Relaxed structures: amorphous Si45Y36Ta19 oxide

A learned potential made each cell by melting and quenching, and set its density. DFT then relaxed only the atoms.

A cell of the glass (O50Si12Ta5Y9), relaxed in r2SCAN:
76
Lattice="10.2089 0 0 0 10.2089 0 0 0 10.2089" pbc="T T T"
O 5.875 4.372 0.084
O 3.38 5.298 0.162
O 0.013 9.609 0.291
Y 6.598 1.882 0.362
Y 2.454 9.552 0.502
O 7.078 9.826 0.739
O 0.819 5.816 0.761
Si 4.489 4.337 0.897
Y 7.609 5.54 0.906
O 5.958 7.339 0.933
O 4.259 2.682 1.103
O 1.288 1.258 1.225
O 8.835 1.606 1.205
O 4.176 0.131 1.557
O 7.031 3.28 2.109
Y 8.912 9.622 2.105
O 1.623 3.791 2.177
Si 0.61 5.048 2.17
O 2.575 7.987 2.228
Si 4.13 1.532 2.317
O 9.322 4.447 2.322
O 8.609 7.442 2.298
O 4.497 4.917 2.407
Si 1.435 2.216 2.532
Y 4.791 7.126 2.775
Ta 8.518 2.691 3.12
O 2.816 1.769 3.24
O 6.74 5.882 3.2
O 0.908 6.123 3.348
O 5.345 1.72 3.358
O 8.121 0.798 3.619
O 0.213 2.096 3.599
Si 7.637 7.175 3.555
O 6.608 8.448 3.734
Ta 1.698 7.753 3.895
O 0.458 9.143 4.012
Y 5.686 4.018 4.118
O 3.687 8.155 4.484
Y 6.279 0.285 4.746
O 7.743 3.306 4.652
O 8.459 6.882 4.909
O 4.52 5.772 4.989
O 2.045 6.898 5.659
Si 3.682 6.961 5.671
Y 10.171 0.342 5.89
O 5.38 2.273 6.037
O 2.227 0.562 6.184
O 7.822 0.902 6.34
Si 8.352 7.436 6.399
O 9.435 8.604 6.649
O 6.856 8.017 6.685
O 5.009 9.933 6.658
O 4.307 7.438 7.089
Ta 3.546 1.201 7.274
Ta 6.863 2.225 7.287
O 10.095 3.85 7.256
O 7.454 4.031 7.3
O 8.887 6.275 7.404
Si 5.462 8.538 7.38
O 2.578 2.922 7.467
Si 8.814 4.699 7.912
Si 1.29 3.679 8.108
O 0.047 0.319 8.166
O 1.623 5.21 8.514
O 5.565 1.766 8.569
O 3.071 0.366 8.796
Y 10.01 8.226 8.804
O 8.201 1.865 8.939
O 5.684 8.763 8.951
O 0.828 2.788 9.396
O 8.777 4.749 9.492
O 1.923 7.597 9.526
O 8.066 7.708 9.686
Ta 9.913 1.325 9.767
Si 2.016 6.006 9.872
Si 6.698 8.432 10.196

A cell of the glass (O53Si12Ta5Y11), relaxed in r2SCAN:
81
Lattice="10.4438 0 0 0 10.4438 0 0 0 10.4438" pbc="T T T"
O 1.801 0.648 0.106
O 8.127 3.509 0.061
O 8.65 8.612 0.208
Ta 2.361 5.44 0.437
Si 8.481 10.203 0.61
O 4.325 5.15 0.689
Si 7.787 7.374 0.835
O 6.121 7.671 0.902
O 0.599 6.04 0.953
O 9.885 0.362 1.193
Si 1.014 0.136 1.431
O 3.719 7.949 1.639
Si 7.936 3.54 1.696
O 1.326 8.997 1.679
O 7.34 10.257 1.676
O 6.566 4.411 1.891
O 9.377 4.187 2.172
O 8.208 6.978 2.328
Si 5.221 7.711 2.312
O 2.751 4.621 2.464
O 4.741 2.385 2.638
Ta 4.645 4.218 2.628
Si 2.416 8.274 2.648
O 7.9 2.235 2.653
O 1.288 0.945 2.864
Y 6.167 0.767 3.092
Y 10.189 6.147 3.054
O 5.241 6.329 3.144
O 5.778 8.82 3.327
O 1.899 6.99 3.442
Y 10.01 2.488 3.614
O 2.997 9.417 3.62
O 9.88 8.162 4.235
Y 7.07 7.126 4.395
O 0.491 4.368 4.465
O 4.508 4.199 4.583
Ta 2.143 0.303 4.702
O 9.032 0.526 4.77
O 8.725 5.768 4.931
Y 2.53 5.198 4.968
O 6.541 1.557 5.256
O 0.978 1.782 5.382
O 3.654 0.909 5.458
O 8.772 2.99 5.543
Si 8.088 1.522 5.719
Ta 9.57 9.193 5.66
O 1.281 9.508 5.818
O 7.798 8.608 5.865
Ta 9.795 4.836 6.183
O 6.268 6.464 6.315
Y 4.755 2.665 6.354
O 0.853 6.004 6.393
O 2.639 3.356 6.531
O 3.582 6.481 6.699
Si 1.32 2.478 6.871
O 8.262 0.704 7.132
Si 5.039 5.997 7.267
O 9.931 8.305 7.348
O 0.142 3.44 7.399
Y 1.722 7.695 7.562
O 5.224 4.415 7.666
O 8.95 5.433 7.804
Y 7.75 7.408 7.834
O 1.319 1.21 7.908
O 6.026 1.344 8.269
Si 7.278 0.289 8.384
O 6.685 9.237 8.441
O 2.727 9.477 8.637
O 5.498 6.719 8.689
O 3.597 1.6 8.787
Si 2.343 0.581 8.996
Si 5.002 1.412 9.621
O 2.612 6.834 9.565
O 8.196 0.572 9.682
Y 4.502 8.442 9.735
Y 9.806 4.707 9.838
O 1.592 4.128 9.915
Y 6.079 4.659 9.923
O 7.959 6.238 10.129
O 4.904 0.01 10.385
O 5.407 2.709 10.393

A cell of the glass (O52Si13Ta5Y9), relaxed in r2SCAN:
79
Lattice="10.3394 0 0 0 10.3394 0 0 0 10.3394" pbc="T T T"
O 4.85 8.732 0.037
Si 8.478 2.544 0.228
O 5.907 4.746 0.207
O 1.296 5.306 0.198
O 1.418 0.027 0.372
Si 10.012 5.197 0.424
O 9.471 1.365 0.743
O 3.743 6.4 0.653
Y 5.154 2.97 1.144
O 5.244 0.624 1.212
Si 2.544 5.513 1.209
Si 0.392 0.672 1.471
O 7.477 2.919 1.478
Y 5.933 7.082 1.503
O 3.04 4.008 1.689
O 8.134 8.088 1.674
O 9.746 5.049 2.06
O 1.221 1.851 2.197
O 10.155 9.799 2.364
O 1.989 6.328 2.507
Si 2.314 2.893 2.74
Si 9.092 8.676 2.869
O 2.782 9.661 2.927
Ta 4.472 0.06 3.041
O 3.702 2.052 3.04
O 5.066 8.515 2.996
O 6.395 5.555 3.094
Y 8.035 3.815 3.413
O 9.977 7.438 3.519
O 6.187 0.763 3.717
O 1.468 3.888 3.701
Ta 0.411 5.632 3.696
Y 3.086 7.723 3.869
O 8.519 1.899 4.141
O 8.222 9.452 4.057
Si 7.629 0.619 4.449
Si 6.06 5.756 4.684
O 9.359 5.045 4.767
O 4.463 5.956 4.929
O 1.675 6.141 5.079
O 4.168 10.082 5.084
O 6.723 4.406 5.363
O 6.836 7.018 5.401
O 1.463 0.754 5.831
O 2.028 8.404 5.802
O 7.294 0.551 6.073
Si 1.438 6.999 6.469
Y 6.4 8.928 6.466
Ta 2.98 9.965 6.544
Y 8.445 6.022 6.635
O 9.551 2.88 6.708
Y 3.847 4.739 6.767
O 10.287 6.986 6.937
Ta 0.884 2.165 6.952
O 2.047 3.578 6.963
Y 7.397 2.638 7.237
O 4.405 8.825 7.321
O 5.14 2.91 7.43
O 2.512 6.404 7.501
O 3.223 1.188 7.631
O 7.869 8.011 7.83
O 7.383 4.85 8.163
O 4.966 5.892 8.287
O 2.027 9.231 8.36
O 0.578 1.159 8.522
Si 4.425 1.886 8.473
O 5.4 0.613 8.861
Y 3.59 7.584 9.025
Si 6.278 5.48 9.173
Si 0.92 10.067 9.207
O 7.641 2.145 9.273
O 9.918 9.175 9.358
Ta 8.37 8.153 9.676
O 3.964 2.616 9.797
O 6.797 6.906 9.836
O 9.392 6.517 10.084
O 7.236 9.646 10.095
O 9.436 3.828 10.162
Si 5.68 10.091 10.22

A cell of the glass (O54Si12Ta6Y10), relaxed in r2SCAN:
82
Lattice="10.4695 0 0 0 10.4695 0 0 0 10.4695" pbc="T T T"
O 2.347 2.302 0.034
Y 5.937 4.446 0.411
O 5.041 2.296 0.614
O 7.746 5.738 0.598
O 3.533 4.395 0.704
O 4.575 9.846 0.71
Y 6.579 0.765 0.752
O 7.693 2.963 0.808
Si 9.225 3.458 0.922
O 3.384 7.551 0.906
O 10.123 2.093 1
Si 3.549 2.773 1.024
Si 1.91 6.832 1.26
O 5.816 7.304 1.449
Y 8.116 7.854 1.545
Ta 2.724 9.53 1.542
O 1.273 8.249 1.744
O 1.358 0.443 1.756
O 7.91 10.006 2.193
O 9.801 4.207 2.257
O 1.579 5.733 2.496
O 9.644 6.858 2.531
O 3.357 2.495 2.616
O 5.576 4.949 2.59
Si 5.675 6.538 2.913
Si 10.377 5.558 2.973
O 3.501 9.803 3.155
Y 0.391 1.531 3.457
O 6.037 0.811 3.582
Y 3.466 4.587 3.57
O 6.911 7.299 3.655
O 4.406 6.756 3.899
Ta 7.797 0.266 3.992
O 8.729 1.838 3.95
O 1.478 3.307 4.3
O 9.844 9.97 4.317
Y 3.997 1.035 4.458
O 10.283 5.275 4.577
O 1.784 0.499 4.94
O 4.297 3.34 5.255
Si 0.907 4.366 5.349
O 1.278 7.957 5.337
Y 5.734 8.115 5.384
O 2.208 5.409 5.53
O 7.363 9.795 5.628
Ta 0.545 9.726 5.769
O 4.455 9.914 6.142
Si 2.073 6.894 6.275
O 3.589 7.55 6.502
O 10.195 0.987 6.615
O 0.37 3.701 6.729
O 6.115 2.153 6.792
O 5.813 5.471 6.79
Ta 4.981 3.746 6.956
O 9.927 8.881 7.208
Si 3.562 9.088 7.21
Si 10.141 2.357 7.421
O 6.753 7.789 7.352
O 2.027 9.526 7.375
O 8.592 2.733 7.731
O 1.432 6.566 7.708
Y 8.034 9.572 7.914
O 3.486 3.86 7.991
Si 6.543 6.323 8.004
Si 7.073 2.323 8.128
O 7.981 5.681 8.41
O 6.216 3.576 8.737
O 4.278 8.818 8.651
O 0.561 2.269 8.8
O 7.111 0.958 8.987
Y 0.723 8.274 8.986
O 5.572 6.409 9.326
Y 1.841 4.313 9.358
O 9.902 10.271 9.634
Si 8.775 5.823 9.835
O 9.374 7.323 9.905
O 9.722 4.453 10.093
O 6.845 8.961 10.106
O 2.016 9.934 10.072
Ta 0.761 0.918 10.301
O 1.412 6.262 10.333
Ta 5.131 8.218 10.279

A cell of the glass (O53Si12Ta5Y11), relaxed in r2SCAN:
81
Lattice="10.4438 0 0 0 10.4438 0 0 0 10.4438" pbc="T T T"
Si 0.414 9.559 0.038
O 4.114 0.97 0.222
Y 4.088 3.241 0.267
O 0.865 8.002 0.277
O 1.602 2.796 0.35
O 5.696 4.735 0.574
O 8.175 0.884 0.706
Ta 4.544 9.613 0.996
O 0.073 10.425 1.442
O 4.488 7.736 1.578
Y 6.401 6.604 1.859
O 2.858 9.803 1.931
Si 9.177 0.836 1.978
Y 1.833 1.459 2.096
O 5.749 10.055 2.316
O 9.918 2.212 2.436
O 3.456 3.072 2.369
O 8.216 4.32 2.479
O 8.229 7.388 2.649
Y 2.253 7.798 2.684
O 1.229 3.922 3.064
O 3.163 5.781 3.055
O 6.206 2.624 3.163
O 8.523 0.253 3.325
Si 2.828 4.229 3.319
Si 6.962 3.969 3.497
O 0.188 8.323 3.523
Ta 9.807 3.901 3.574
O 6.058 5.322 3.662
Si 9.411 7.275 3.701
O 9.997 5.769 3.886
Y 6.208 0.721 4.068
O 1.415 0.605 4.276
O 4.108 0.8 4.719
O 7.983 3.653 4.797
O 3.323 4.004 4.858
O 2.73 7.739 4.875
Y 9.722 9.985 5.016
O 0.037 3.166 5.226
Y 4.511 6.18 5.243
O 8.885 7.789 5.224
Si 2.651 0.687 5.326
O 7.561 10.351 5.885
O 6.317 7.347 5.985
O 5.475 4.364 6.338
O 2.404 1.959 6.416
Si 7.868 7.136 6.353
Si 2.554 8.237 6.416
O 2.541 9.893 6.446
O 8.209 5.563 6.505
O 6.53 2.103 6.643
O 10.374 0.65 6.786
Ta 3.754 3.568 6.792
Ta 0.26 2.425 6.92
Ta 7.398 3.853 6.853
O 3.963 7.707 7.055
Si 6.843 0.603 7.173
O 3.089 5.172 7.222
O 8.981 2.997 7.442
O 1.463 7.681 7.467
O 5.41 10.381 7.549
O 8.124 7.779 7.821
Y 5.825 8.304 8.203
O 1.185 3.32 8.318
O 4.048 2.673 8.429
O 7.76 0.547 8.53
Y 3.314 0.438 8.628
O 6.928 4.286 8.654
O 5.219 6.313 8.983
Y 2.959 6.845 8.97
Y 9.484 6.961 9.515
O 3.972 8.903 9.553
O 1.376 10.431 9.579
Si 6.346 5.389 9.683
Si 1.296 4.05 9.811
O 0.105 5.138 9.866
O 9.279 9.31 9.917
O 2.708 4.892 9.972
Si 7.881 10.241 9.964
O 6.572 9.33 10.207
O 7.518 6.366 10.285

A cell of the glass (O52Si13Ta5Y9), relaxed in r2SCAN:
79
Lattice="10.3394 0 0 0 10.3394 0 0 0 10.3394" pbc="T T T"
O 7.564 4.028 0.049
O 9.131 1.877 0.267
O 3.109 1.027 0.384
O 5 9.572 0.435
Ta 0.669 5.115 0.457
O 7.395 8.871 0.587
O 2.144 3.887 0.759
Ta 10.016 0.637 1.328
Si 3.137 7.132 1.346
Si 3.781 10.204 1.282
Y 6.191 4.802 1.428
O 9.773 4.72 1.695
O 4.555 3.152 1.763
O 1.787 6.323 1.778
O 2.993 8.768 1.782
O 4.322 6.288 2.093
Si 7.324 9.473 2.076
O 8.962 9.784 2.318
O 1.296 0.898 2.35
O 6.729 0.571 2.494
O 4.064 0.517 2.782
Y 2.957 4.531 2.843
O 7.542 5.832 3.025
O 6.889 3.16 3.079
O 9.593 1.892 3.177
O 6.843 8.408 3.186
Ta 5.331 2.115 3.37
Si 0.855 1.889 3.618
O 1.234 3.419 3.647
Y 8.976 4.17 3.607
Si 7.192 7.053 4.041
O 0.623 8.51 4.043
Y 2.463 9.588 4.091
O 4.307 3.393 4.34
O 0.178 5.779 4.261
Y 8.002 0.924 4.49
Si 10.178 7.348 4.746
O 1.358 1.088 4.919
O 2.748 5.621 4.947
O 8.582 7.468 4.861
O 5.907 1.286 4.997
O 6.032 6.632 5.031
O 8.482 2.88 5.501
Si 1.27 5.519 5.557
Y 4.81 5.175 5.914
O 3.234 8.909 5.899
O 0.563 6.944 6.238
O 8.155 10.082 6.219
O 0.955 4.302 6.493
O 6.196 3.536 6.721
Si 7.834 3.628 6.816
Y 1.744 2.322 6.94
O 8.355 5.122 6.929
O 3.584 0.916 7.033
Si 3.414 9.646 7.304
Y 5.762 1.416 7.434
O 4.147 5.992 7.737
Si 8.256 9.455 7.663
Y 9.454 6.572 8.02
O 0.527 1.13 8.147
O 7.609 7.994 8.067
O 9.82 9.084 8.067
O 4.835 9.277 8.073
O 8.166 2.691 8.154
O 2.146 9.348 8.309
O 2.87 3.169 8.547
O 7.253 10.333 8.629
Si 0.717 9.997 8.685
Si 4.414 6.103 9.282
O 5.275 2.061 9.394
O 10.041 4.063 9.403
Ta 6.156 8.789 9.436
Si 8.684 3.189 9.64
O 5.806 6.931 9.67
O 0.285 6.623 9.764
O 4.647 4.69 10.047
Ta 3.759 2.822 10.102
O 3.279 6.996 10.071
O 0.443 9.949 10.324
